Relaxed structures: Si0.34375Ge0.65625/Si0.125Ge0.875 on Si0.25Ge0.75(001)

Each layer is strained to the substrate's lattice, and an alloy is one quasirandom cell.

A superlattice of the two layers (Ge74Si22), relaxed in r2SCAN:
96
Lattice="7.9139 0 0 0 7.9139 0 0 0 33.5611" pbc="T T T"
Ge 3.959 0.029 0.696
Ge 3.976 3.931 0.697
Ge 7.896 3.968 0.721
Ge 7.911 7.904 0.692
Ge 1.982 3.974 2.125
Si 5.933 3.973 2.101
Ge 1.97 7.896 2.108
Ge 5.943 7.897 2.118
Ge 1.947 1.968 3.529
Ge 5.969 2.011 3.502
Si 1.98 5.944 3.483
Si 5.934 5.905 3.457
Ge 7.909 5.929 4.846
Ge 3.962 5.959 4.833
Ge 3.964 1.955 4.901
Si 7.909 1.982 4.923
Si 7.884 0.005 6.231
Si 0.024 3.95 6.239
Ge 3.93 3.975 6.262
Si 3.986 7.895 6.254
Si 1.947 3.985 7.613
Ge 5.966 3.985 7.612
Ge 1.974 7.885 7.591
Si 5.94 7.884 7.59
Ge 5.938 1.947 8.97
Ge 1.973 2.007 8.979
Si 1.969 5.909 8.971
Si 5.942 5.963 8.964
Ge 3.961 5.927 10.331
Ge 7.908 5.936 10.335
Ge 3.961 1.986 10.396
Ge 7.907 1.978 10.4
Ge 3.992 3.974 11.815
Ge 7.877 3.978 11.797
Ge 0.006 7.893 11.779
Ge 3.95 7.897 11.777
Ge 1.966 3.988 13.197
Si 5.946 3.988 13.218
Ge 1.975 7.881 13.202
Ge 5.939 7.882 13.19
Ge 1.947 1.976 14.592
Ge 5.968 1.993 14.578
Si 1.971 5.935 14.586
Si 5.943 5.922 14.573
Ge 3.957 5.936 15.928
Si 0 1.951 15.989
Ge 3.958 1.977 15.968
Ge 0 5.962 15.963
Ge 0 3.929 17.346
Si 0.021 0.025 17.359
Ge 3.957 3.966 17.361
Ge 3.935 7.904 17.376
Si 1.951 0.004 18.736
Ge 5.964 0.004 18.745
Ge 1.976 3.953 18.769
Ge 5.937 3.953 18.771
Ge 1.964 5.969 20.141
Ge 2.003 1.944 20.162
Ge 5.911 1.972 20.19
Ge 5.949 5.942 20.17
Ge 0.006 1.974 21.576
Si 3.951 1.969 21.569
Ge 0.006 5.941 21.595
Ge 3.95 5.946 21.563
Ge 0.001 0.01 23.007
Ge 3.957 0.028 22.969
Ge 0.006 3.948 23
Ge 3.952 3.931 22.961
Ge 1.989 0.011 24.406
Ge 5.925 0.01 24.406
Ge 1.986 3.947 24.412
Ge 5.93 3.948 24.412
Ge 2.005 1.974 25.845
Ge 1.98 5.94 25.815
Ge 5.936 5.945 25.822
Ge 5.911 1.97 25.851
Si 3.953 1.972 27.23
Ge 3.953 5.942 27.232
Ge 0.006 1.947 27.253
Ge 0.007 5.968 27.256
Ge 3.928 0.031 28.637
Ge 3.956 3.927 28.607
Ge 0.001 3.951 28.642
Si 0.029 0.007 28.666
Si 1.962 0.012 30.031
Ge 5.955 0.013 30.02
Ge 1.991 3.945 30.042
Ge 5.923 3.945 30.041
Ge 5.928 5.94 31.43
Ge 1.985 5.962 31.415
Ge 2.003 1.952 31.458
Ge 5.911 1.974 31.474
Ge 0.001 5.932 32.834
Ge 0.001 1.984 32.865
Si 3.956 1.973 32.861
Ge 3.955 5.944 32.854
